Relaxed structures from a DFT study of Zn at the coincidence interface of Ru(0001) with β-Si3N4(0001)

They can include metastable forms and reference structures, such as a clean host or a free molecule. Learned potentials proposed many of the starting structures, and made any amorphous part.

A slab (N96Ru150Si72Zn), relaxed in r2SCAN with the first 67 atoms held:
319
Lattice="13.5215 0 0 -6.7608 11.71 0 0 0 35.77" pbc="T T F"
N 11.282 1.07 15.294
N 2.063 1.39 15.295
N 6.953 1.432 15.294
N 4.525 4.998 15.295
N 0.169 5.326 15.295
N 8.827 5.316 15.28
N -2.257 8.893 15.28
N 2.044 9.211 15.294
N 6.948 9.215 15.28
Si 5.221 1.648 15.429
Si -1.186 2.462 15.429
Si 9.543 3.704 15.356
Si -1.563 5.524 15.421
Si 5.563 6.399 15.421
Si 2.723 7.604 15.429
Si 5.194 9.401 15.356
Si -1.219 10.318 15.356
Si -4.003 11.5 15.421
N 4.496 0.027 15.486
N -2.228 3.9 15.486
N 4.488 7.787 15.486
N 9.013 0.001 16.692
Si 10.805 0.17 16.692
Si 7.971 1.469 16.692
N 8.974 2.833 16.679
N 2.252 3.904 16.69
Si 8.375 6.158 16.708
N -4.508 7.808 16.66
Si -2.761 8.08 16.708
Si 7.904 9.185 16.708
Si 1.502 10.075 16.692
N -0.181 10.261 16.679
N 4.724 10.329 16.679
Si 1.597 2.174 16.758
N -0.166 2.264 16.848
N 4.882 2.631 16.848
Si 4.079 4.202 16.758
Si 1.082 5.337 16.758
N 2.041 6.818 16.848
N -2.109 6.414 16.856
N 6.606 6.427 16.856
N -4.501 10.583 16.856
Ru -3.128 5.488 18.645
Ru 6.313 7.772 18.645
Ru -3.189 10.163 18.645
Ru 2.24 0.791 18.666
Ru -0.457 0.888 18.69
Ru 6.22 3.066 18.69
Ru 9.002 3.11 18.708
Ru 4.955 5.45 18.666
Ru 7.588 5.405 18.734
Ru -0.438 5.472 18.666
Ru -1.716 7.775 18.734
Ru 0.995 7.76 18.69
Ru -0.434 10.147 18.708
Ru -5.877 10.243 18.734
Ru 4.95 10.166 18.708
Ru 4.944 0.763 18.763
Ru 3.578 3.05 18.85
Ru -1.814 3.144 18.763
Ru 0.849 3.183 18.85
Ru 2.329 5.48 18.85
Ru -4.508 7.808 18.815
Ru 3.627 7.806 18.763
Ru 7.614 0.785 18.866
Ru 10.392 0.82 18.866
Ru 2.272 10.108 18.866
N 4.538 0.021 6.502
Si -1.107 2.393 6.523
N 11.239 3.886 6.507
N 4.564 7.815 6.513
Zn -0.006 0.1 6.597
N 7.015 1.424 6.679
N 4.514 4.951 6.691
N 0.191 5.342 6.704
N 8.736 5.302 6.689
N -2.293 8.907 6.684
N 2.105 9.235 6.695
N 6.933 9.685 6.742
N 11.64 0.836 6.755
N 1.797 1.169 6.764
Si 5.441 1.463 6.941
Si 9.592 3.962 6.945
Si -1.399 5.301 6.935
Si 5.336 6.297 6.948
Si -1.404 10.217 6.922
Si 2.836 7.833 6.955
Si 5.345 9.295 6.988
Si -3.867 11.697 7.031
N 9.046 0.013 8.038
Si 8.007 1.435 8.046
N 2.263 3.865 8.022
Si 4.003 4.08 8.045
Si 1.201 5.302 8.035
Si 8.295 6.187 8.037
N 8.977 7.824 8.004
Si -2.766 7.99 8.026
Si 1.577 10.105 8.043
Si 10.798 0.189 8.085
Si 1.49 2.285 8.09
N 4.68 2.415 8.129
N 9.096 2.833 8.135
N -2.082 6.347 8.131
N 6.522 6.48 8.149
N 2.319 6.728 8.143
Si 7.988 9.264 8.086
N -0.209 10.319 8.128
N -0.223 2.535 8.154
N 4.629 10.204 8.213
N -4.388 10.605 8.218
N -2.227 8.8 9.545
N -2.236 11.703 9.545
N 11.295 1.018 9.571
N 2 1.413 9.579
N 7.013 1.478 9.551
Si 5.259 1.617 9.621
Si -1.21 2.474 9.565
Si 9.513 3.734 9.602
N -2.25 3.925 9.551
N 4.542 4.892 9.557
N 8.736 5.331 9.551
N 0.252 5.381 9.562
Si -1.512 5.535 9.607
Si 5.534 6.35 9.629
Si 2.72 7.626 9.625
N 4.497 7.79 9.567
N 1.984 9.23 9.561
N 6.993 9.284 9.564
Si -1.207 10.239 9.599
Si 5.222 9.406 9.656
Si -4.001 11.537 9.672
N 9.013 0.001 10.998
Si 10.77 0.199 11.011
Si 7.98 1.434 11.002
Si 1.522 2.29 11.017
N -0.233 2.468 11.032
N 4.741 2.469 11.036
N 9.015 2.869 11.019
N 2.254 3.9 10.998
Si 4.007 4.082 11.009
Si 1.212 5.327 11.009
Si 8.296 6.191 10.995
N -2.016 6.381 11.037
N 6.531 6.371 11.041
N 2.247 6.766 11.047
N -4.507 7.805 10.978
Si -2.748 7.986 10.994
Si 7.98 9.227 11.014
Si 1.539 10.096 11.006
N -0.226 10.268 11.019
N 4.73 10.282 11.048
N -4.51 10.666 11.067
N 11.287 1.035 12.45
N 6.985 1.456 12.441
N 4.525 4.932 12.447
N 8.772 5.327 12.434
N -2.24 8.839 12.432
N 2.008 9.224 12.445
N 6.984 9.252 12.442
N 4.503 0.003 12.484
N 2.008 1.422 12.457
Si 5.226 1.618 12.5
Si -1.208 2.478 12.489
Si 9.516 3.719 12.466
N -2.251 3.908 12.488
N 0.225 5.353 12.451
Si -1.534 5.519 12.493
Si 5.545 6.374 12.5
Si 2.745 7.617 12.503
N 4.506 7.802 12.491
Si 5.221 9.418 12.486
Si -1.218 10.281 12.466
Si -4.014 11.529 12.515
N 9.012 0.001 13.903
Si 10.774 0.187 13.887
Si 7.975 1.437 13.885
Si 1.535 2.288 13.9
N -0.22 2.465 13.935
N 4.737 2.485 13.934
N 9.018 2.868 13.887
N 2.253 3.905 13.909
Si 4.01 4.095 13.897
Si 1.206 5.331 13.897
Si 8.299 6.193 13.875
N -2.029 6.381 13.931
N 6.54 6.374 13.933
N 2.24 6.764 13.938
N -4.507 7.807 13.881
Si -2.75 7.993 13.875
Si 7.976 9.231 13.881
Si 1.529 10.093 13.886
N -0.233 10.282 13.886
N 4.731 10.276 13.896
N -4.512 10.664 13.941
Ru 0.914 1.538 20.808
Ru 3.59 1.502 20.829
Ru 6.286 1.565 20.815
Ru 11.733 1.575 20.816
Ru -0.495 3.942 20.829
Ru 4.968 3.925 20.808
Ru 7.648 3.887 20.794
Ru 10.34 3.92 20.768
Ru 0.873 6.242 20.807
Ru 9.008 6.202 20.79
Ru 3.661 6.261 20.829
Ru -3.117 8.602 20.791
Ru -0.434 8.584 20.794
Ru 2.259 8.563 20.817
Ru 4.985 8.599 20.769
Ru 7.627 8.61 20.79
Ru -1.807 10.896 20.767
Ru 6.304 10.945 20.793
Ru 8.991 1.58 20.888
Ru 2.252 3.901 20.853
Ru -1.828 6.235 20.872
Ru 6.312 6.27 20.872
Ru -4.49 10.912 20.871
Ru 0.894 10.898 20.887
Ru 3.634 10.936 20.889
Ru 2.248 0.773 22.945
Ru 0.883 3.118 22.949
Ru 3.617 3.111 22.948
Ru -0.456 5.471 22.944
Ru 2.256 5.482 22.948
Ru 4.964 5.465 22.944
Ru 7.665 5.461 22.94
Ru 10.348 5.46 22.947
Ru -1.802 7.811 22.941
Ru 6.311 7.824 22.947
Ru -3.144 10.14 22.947
Ru 7.656 10.149 22.94
Ru 4.962 0.764 22.965
Ru 7.645 0.776 22.958
Ru 10.369 0.796 22.958
Ru 13.065 0.784 22.954
Ru 6.306 3.118 22.953
Ru 9.012 3.144 22.954
Ru 11.701 3.128 22.964
Ru 0.906 7.809 22.953
Ru 3.616 7.819 22.965
Ru 9.013 7.807 22.959
Ru -0.471 10.138 22.955
Ru 2.265 10.14 22.957
Ru 4.976 10.14 22.955
Ru 0.903 1.561 25.111
Ru 3.601 1.559 25.109
Ru 6.306 1.562 25.114
Ru 9.011 1.56 25.114
Ru 11.722 1.56 25.115
Ru -0.451 3.903 25.109
Ru 2.252 3.901 25.088
Ru 4.954 3.903 25.111
Ru 7.658 3.904 25.107
Ru 10.362 3.905 25.112
Ru -1.807 6.243 25.115
Ru 0.899 6.24 25.111
Ru 3.606 6.24 25.11
Ru 6.31 6.246 25.114
Ru 9.01 6.242 25.103
Ru -3.155 8.584 25.102
Ru -0.453 8.583 25.107
Ru 2.251 8.579 25.114
Ru 4.961 8.587 25.113
Ru 7.661 8.587 25.102
Ru -4.507 10.924 25.116
Ru -1.806 10.922 25.113
Ru 0.901 10.925 25.115
Ru 3.605 10.928 25.115
Ru 6.311 10.928 25.109
Ru -0.449 0.777 27.248
Ru 2.252 0.778 27.237
Ru 4.955 0.776 27.25
Ru 7.661 0.777 27.24
Ru 10.365 0.777 27.241
Ru 0.9 3.12 27.241
Ru 3.604 3.118 27.241
Ru 6.307 3.121 27.248
Ru 9.011 3.121 27.241
Ru -0.453 5.46 27.237
Ru 2.253 5.461 27.24
Ru 4.956 5.461 27.236
Ru 7.662 5.463 27.239
Ru 10.363 5.463 27.242
Ru -1.807 7.804 27.24
Ru 0.898 7.801 27.249
Ru 6.311 7.804 27.242
Ru -3.157 10.142 27.242
Ru -0.452 10.143 27.241
Ru 2.252 10.144 27.242
Ru 4.958 10.146 27.241
Ru 7.661 10.142 27.24
Ru 11.717 3.121 27.251
Ru 3.606 7.802 27.251
Ru 9.013 7.803 27.253
Ru 0.899 1.561 29.289
Ru 3.605 1.556 29.288
Ru 6.309 1.559 29.288
Ru 9.012 1.557 29.288
Ru 11.718 1.556 29.288
Ru -0.453 3.899 29.288
Ru 2.253 3.899 29.281
Ru 4.953 3.897 29.288
Ru 7.662 3.9 29.287
Ru 10.363 3.901 29.287
Ru -1.803 6.241 29.293
Ru 0.903 6.24 29.288
Ru 3.604 6.242 29.288
Ru 6.307 6.24 29.293
Ru 9.012 6.241 29.29
Ru -3.156 8.583 29.29
Ru -0.454 8.584 29.288
Ru 2.25 8.581 29.288
Ru 4.96 8.584 29.288
Ru 7.66 8.583 29.29
Ru -4.509 10.927 29.294
Ru -1.806 10.922 29.288
Ru 0.901 10.926 29.288
Ru 3.603 10.926 29.289
Ru 6.31 10.923 29.287

A slab (N96Ru150Si72Zn), relaxed in r2SCAN with the first 67 atoms held:
319
Lattice="13.5215 0 0 -6.7608 11.71 0 0 0 35.77" pbc="T T F"
N 11.282 1.07 15.294
N 2.063 1.39 15.295
N 6.953 1.432 15.294
N 4.525 4.998 15.295
N 0.169 5.326 15.295
N 8.827 5.316 15.28
N -2.257 8.893 15.28
N 2.044 9.211 15.294
N 6.948 9.215 15.28
Si 5.221 1.648 15.429
Si -1.186 2.462 15.429
Si 9.543 3.704 15.356
Si -1.563 5.524 15.421
Si 5.563 6.399 15.421
Si 2.723 7.604 15.429
Si 5.194 9.401 15.356
Si -1.219 10.318 15.356
Si -4.003 11.5 15.421
N 4.496 0.027 15.486
N -2.228 3.9 15.486
N 4.488 7.787 15.486
N 9.013 0.001 16.692
Si 10.805 0.17 16.692
Si 7.971 1.469 16.692
N 8.974 2.833 16.679
N 2.252 3.904 16.69
Si 8.375 6.158 16.708
N -4.508 7.808 16.66
Si -2.761 8.08 16.708
Si 7.904 9.185 16.708
Si 1.502 10.075 16.692
N -0.181 10.261 16.679
N 4.724 10.329 16.679
Si 1.597 2.174 16.758
N -0.166 2.264 16.848
N 4.882 2.631 16.848
Si 4.079 4.202 16.758
Si 1.082 5.337 16.758
N 2.041 6.818 16.848
N -2.109 6.414 16.856
N 6.606 6.427 16.856
N -4.501 10.583 16.856
Ru -3.128 5.488 18.645
Ru 6.313 7.772 18.645
Ru -3.189 10.163 18.645
Ru 2.24 0.791 18.666
Ru -0.457 0.888 18.69
Ru 6.22 3.066 18.69
Ru 9.002 3.11 18.708
Ru 4.955 5.45 18.666
Ru 7.588 5.405 18.734
Ru -0.438 5.472 18.666
Ru -1.716 7.775 18.734
Ru 0.995 7.76 18.69
Ru -0.434 10.147 18.708
Ru -5.877 10.243 18.734
Ru 4.95 10.166 18.708
Ru 4.944 0.763 18.763
Ru 3.578 3.05 18.85
Ru -1.814 3.144 18.763
Ru 0.849 3.183 18.85
Ru 2.329 5.48 18.85
Ru -4.508 7.808 18.815
Ru 3.627 7.806 18.763
Ru 7.614 0.785 18.866
Ru 10.392 0.82 18.866
Ru 2.272 10.108 18.866
Zn -4.061 9.496 5.628
N 4.497 0.014 6.522
N 11.272 3.891 6.498
N 4.51 7.793 6.496
N 11.252 1.055 6.695
N 1.996 1.398 6.688
N 6.954 1.428 6.711
N 4.484 4.952 6.704
N 0.218 5.319 6.701
N 8.826 5.337 6.689
N -2.328 8.893 6.671
N 2.057 9.227 6.694
N 6.993 9.161 6.715
Si -4.147 11.598 6.658
Si 12.095 2.396 6.942
Si 9.575 3.937 6.934
Si -1.362 5.33 6.949
Si 5.312 6.298 6.947
Si 2.812 7.836 6.945
Si 5.399 9.234 6.939
Si -1.465 10.278 6.941
Si 5.365 1.432 6.963
Si 10.757 0.182 8.046
Si 7.964 1.421 8.048
Si 1.556 2.267 8.027
Si 8.29 6.186 8.044
N 9.008 7.807 8.044
Si 1.538 10.09 8.043
N 9.056 2.849 8.142
N 2.249 3.896 8.079
Si 3.993 4.074 8.059
Si 1.222 5.311 8.055
N -2.056 6.346 8.144
Si -2.767 7.975 8.073
Si 7.965 9.25 8.113
N 4.711 10.239 8.136
N -0.252 10.269 8.131
N 2.244 11.702 8.072
N 4.69 2.44 8.168
N -0.238 2.522 8.156
N 6.52 6.408 8.152
N 2.298 6.745 8.153
N -4.512 10.662 8.165
N -2.256 3.908 9.55
N 11.289 1 9.565
N 1.987 1.433 9.569
N 7.001 1.466 9.572
Si 5.238 1.616 9.625
Si -1.217 2.449 9.617
Si 9.492 3.734 9.607
N 4.528 4.902 9.576
N 8.741 5.334 9.56
N 0.245 5.378 9.574
Si -1.508 5.522 9.624
Si 5.534 6.344 9.624
Si 2.725 7.63 9.622
N 4.501 7.799 9.55
N -2.229 8.802 9.554
N 1.981 9.23 9.565
N 6.987 9.261 9.591
Si 5.234 9.419 9.615
Si -1.225 10.26 9.611
Si -4.038 11.547 9.576
N -2.251 11.7 9.556
Si 10.765 0.186 11.004
Si 7.972 1.426 11.005
Si 1.536 2.288 11.001
N -0.23 2.468 11.046
N 9.009 2.867 11.026
N 2.251 3.903 11.024
Si 4.005 4.083 11.014
Si 1.216 5.327 11.013
Si 8.29 6.198 10.998
N -2.024 6.377 11.045
N 6.529 6.367 11.046
N 9.011 7.81 10.995
Si -2.757 7.988 11.002
Si 7.982 9.248 11.013
Si 1.536 10.095 11.003
N -0.228 10.267 11.025
N 4.727 10.276 11.029
N -4.509 10.682 11.037
N 2.25 11.708 11.017
N 4.735 2.47 11.053
N 2.247 6.768 11.05
N 11.287 1.03 12.448
N 8.772 5.329 12.438
N -2.239 8.838 12.437
N 2.008 9.224 12.449
N 6.985 9.26 12.447
N 4.504 0.002 12.499
N 2.009 1.423 12.454
N 6.983 1.455 12.451
Si 5.222 1.618 12.502
Si -1.211 2.474 12.498
Si 9.512 3.72 12.466
N -2.252 3.906 12.495
N 4.523 4.934 12.458
N 0.223 5.356 12.458
Si -1.535 5.519 12.497
Si 5.544 6.374 12.498
Si 2.746 7.617 12.5
N 4.506 7.802 12.495
Si 5.222 9.418 12.47
Si -1.218 10.286 12.467
Si -4.015 11.527 12.486
N 9.013 0 13.916
Si 10.775 0.182 13.882
Si 7.975 1.437 13.882
Si 1.538 2.285 13.891
N -0.22 2.464 13.942
N 4.736 2.484 13.944
N 9.019 2.868 13.893
N 2.252 3.904 13.923
Si 4.01 4.093 13.895
Si 1.209 5.331 13.895
Si 8.296 6.196 13.872
N -2.031 6.381 13.939
N 6.539 6.375 13.939
N 2.241 6.764 13.943
N -4.508 7.809 13.893
Si -2.754 7.993 13.873
Si 7.977 9.239 13.876
Si 1.528 10.093 13.881
N -0.232 10.281 13.893
N 4.73 10.273 13.895
N -4.51 10.669 13.937
Ru 0.914 1.538 20.807
Ru 3.59 1.502 20.829
Ru 6.286 1.565 20.815
Ru 11.734 1.575 20.816
Ru -0.495 3.942 20.829
Ru 4.968 3.925 20.808
Ru 7.649 3.887 20.795
Ru 10.34 3.919 20.769
Ru 0.873 6.241 20.806
Ru 9.008 6.202 20.791
Ru 3.661 6.26 20.828
Ru -3.118 8.603 20.791
Ru -0.434 8.584 20.795
Ru 2.259 8.562 20.817
Ru 4.985 8.6 20.769
Ru 7.627 8.61 20.791
Ru -1.807 10.896 20.767
Ru 6.304 10.945 20.794
Ru 8.99 1.58 20.888
Ru 2.252 3.901 20.854
Ru -1.828 6.234 20.871
Ru 6.312 6.27 20.871
Ru -4.489 10.912 20.87
Ru 0.894 10.897 20.888
Ru 3.634 10.936 20.889
Ru 2.248 0.773 22.945
Ru 0.883 3.117 22.949
Ru 3.617 3.11 22.948
Ru -0.456 5.471 22.944
Ru 2.256 5.482 22.948
Ru 4.964 5.465 22.944
Ru 7.664 5.461 22.939
Ru 10.348 5.459 22.947
Ru -1.802 7.811 22.94
Ru 6.312 7.824 22.947
Ru -3.144 10.139 22.947
Ru 7.656 10.149 22.94
Ru 4.962 0.764 22.965
Ru 7.645 0.776 22.958
Ru 10.369 0.795 22.958
Ru 13.065 0.783 22.954
Ru 6.306 3.117 22.953
Ru 9.012 3.144 22.954
Ru 11.701 3.127 22.964
Ru 0.906 7.808 22.953
Ru 3.616 7.818 22.965
Ru 9.013 7.806 22.959
Ru -0.471 10.137 22.954
Ru 2.265 10.14 22.957
Ru 4.976 10.14 22.955
Ru 0.903 1.56 25.111
Ru 3.601 1.559 25.109
Ru 6.306 1.562 25.114
Ru 9.012 1.56 25.114
Ru 11.722 1.559 25.115
Ru -0.45 3.903 25.109
Ru 2.252 3.901 25.088
Ru 4.954 3.902 25.111
Ru 7.659 3.903 25.107
Ru 10.362 3.905 25.112
Ru -1.807 6.243 25.115
Ru 0.899 6.239 25.111
Ru 3.606 6.24 25.11
Ru 6.31 6.245 25.114
Ru 9.01 6.242 25.103
Ru -3.154 8.583 25.102
Ru -0.453 8.582 25.107
Ru 2.251 8.579 25.114
Ru 4.961 8.587 25.113
Ru 7.661 8.587 25.102
Ru -4.507 10.923 25.116
Ru -1.806 10.921 25.113
Ru 0.901 10.924 25.115
Ru 3.605 10.927 25.116
Ru 6.312 10.927 25.109
Ru -0.449 0.777 27.248
Ru 2.253 0.777 27.237
Ru 4.955 0.775 27.25
Ru 7.661 0.776 27.24
Ru 10.365 0.776 27.241
Ru 0.9 3.119 27.241
Ru 3.604 3.117 27.241
Ru 6.307 3.12 27.248
Ru 9.011 3.12 27.241
Ru -0.452 5.46 27.237
Ru 2.253 5.46 27.24
Ru 4.956 5.46 27.236
Ru 7.662 5.462 27.239
Ru 10.363 5.463 27.242
Ru -1.806 7.803 27.24
Ru 0.898 7.8 27.249
Ru 6.311 7.804 27.242
Ru -3.157 10.141 27.242
Ru -0.452 10.142 27.241
Ru 2.252 10.144 27.242
Ru 4.958 10.146 27.241
Ru 7.661 10.142 27.24
Ru 11.717 3.12 27.251
Ru 3.606 7.802 27.251
Ru 9.013 7.802 27.253
Ru 0.899 1.56 29.289
Ru 3.605 1.555 29.288
Ru 6.309 1.559 29.288
Ru 9.012 1.556 29.288
Ru 11.719 1.555 29.288
Ru -0.453 3.898 29.288
Ru 2.253 3.898 29.281
Ru 4.953 3.896 29.288
Ru 7.662 3.899 29.287
Ru 10.364 3.901 29.288
Ru -1.803 6.24 29.293
Ru 0.903 6.239 29.288
Ru 3.604 6.241 29.288
Ru 6.307 6.24 29.293
Ru 9.012 6.24 29.29
Ru -3.156 8.582 29.29
Ru -0.454 8.583 29.288
Ru 2.25 8.58 29.288
Ru 4.96 8.584 29.288
Ru 7.661 8.582 29.29
Ru -4.509 10.926 29.294
Ru -1.805 10.922 29.288
Ru 0.901 10.925 29.288
Ru 3.603 10.926 29.289
Ru 6.31 10.922 29.287
